Relaxed structures from a DFT study of the aqueous cleavage of the Si-O bond of Si(OH)-O at a corner of the prism Si6O9, on the edge between its two triangles, whose other corners bear H (a cluster model of SiO2) by OH⁻; 3 further explicit waters

They can include metastable forms and fragments. Learned potentials proposed many of the starting structures.

The reactants' complex (13 H, 14 O and 6 Si atoms, charge -1, singlet), relaxed in B3LYP-D4 in a continuum of water:
33
pbc="F F F"
O 2.197 1.23 -0.324
Si 0.695 0.844 -0.54
O -0.149 0.56 0.865
Si -1.285 -0.527 1.296
O -2.769 0.159 1.146
Si -3.622 0.9 -0.033
O -3.806 -0.143 -1.293
Si -2.902 -0.379 -2.649
O -1.805 -1.553 -2.355
Si -0.567 -1.801 -1.305
O -1.186 -1.769 0.221
O 0.476 -0.553 -1.415
O -2.114 1.04 -2.907
Si -1.68 2.256 -1.881
O -2.741 2.156 -0.622
O -0.172 2.003 -1.343
O 2.194 -2.509 1.06
O 3.79 -0.888 -0.611
O 2.073 -0.839 3.318
O 3.077 1.414 2.158
H 2.726 1.389 1.216
H -1.116 -0.995 2.669
H -4.911 1.341 0.489
H -3.733 -0.75 -3.788
H 0.055 -3.086 -1.605
H -1.773 3.554 -2.541
H 3.239 -0.057 -0.52
H 4.622 -0.692 -0.156
H 2.76 -1.978 0.458
H 1.187 -0.651 3.661
H 2.097 -1.944 1.858
H 2.748 2.245 2.53
H 2.393 0.021 2.941

The products' complex (13 H, 14 O and 6 Si atoms, charge -1, singlet), relaxed in B3LYP-D4 in a continuum of water:
33
pbc="F F F"
O 0.51 0.782 3.296
Si 0.499 0.827 1.674
O -0.79 -0.037 1.068
Si -2.261 0.375 0.462
O -2.425 -0.262 -1.028
Si -1.783 -0.104 -2.528
O -1.576 1.502 -2.831
Si -0.27 2.469 -2.564
O -0.507 3.306 -1.179
Si -1.004 3.086 0.36
O -2.256 2.016 0.363
O 0.191 2.384 1.231
O 1.01 1.473 -2.396
Si 1.25 -0.181 -2.478
O -0.306 -0.789 -2.573
O 2.052 -0.728 -1.232
O 1.021 -1.739 4.092
O -0.066 -2.764 1.798
O 1.876 0.264 1.077
O 1.762 -3.153 -0.199
H 0.734 -0.106 3.69
H -3.353 -0.099 1.307
H -2.697 -0.705 -3.495
H -0.097 3.424 -3.657
H -1.402 4.368 0.932
H 1.891 -0.468 -3.775
H 0.693 -2.209 3.281
H 0.599 -2.944 1.085
H -0.496 -1.938 1.509
H 1.971 -1.927 4.127
H 1.937 -0.119 0.115
H 1.862 -2.26 -0.644
H 1.431 -3.746 -0.89

An intermediate (13 H, 14 O and 6 Si atoms, charge -1, singlet), relaxed in B3LYP-D4 in a continuum of water:
33
pbc="F F F"
O -2.064 -2.552 -0.39
Si -1.135 -1.184 -0.105
O 0.233 -0.698 -0.961
Si 1.824 -0.503 -0.763
O 2.118 0.992 -0.136
Si 1.699 1.84 1.191
O 2.197 1.032 2.533
Si 1.419 -0.064 3.488
O 1.699 -1.563 2.914
Si 1.385 -2.333 1.483
O 2.337 -1.622 0.33
O -0.144 -2.124 1.056
O -0.179 0.289 3.346
Si -1.041 0.97 2.117
O 0.056 1.904 1.289
O -1.642 -0.132 1.116
O -2.079 -0.316 -1.332
O 0.33 1.785 -3.525
O -1.354 2.323 -1.328
O -1.094 -0.64 -3.838
H -1.791 -3.295 0.167
H 2.562 -0.628 -2.018
H 2.281 3.176 1.129
H 1.868 0.034 4.873
H 1.777 -3.734 1.656
H -2.105 1.807 2.668
H -3.034 -0.439 -1.242
H -0.098 0.928 -3.741
H -0.181 2.086 -2.741
H -0.839 2.402 -0.508
H -1.668 1.382 -1.326
H -1.508 -0.559 -2.938
H -1.83 -0.562 -4.462
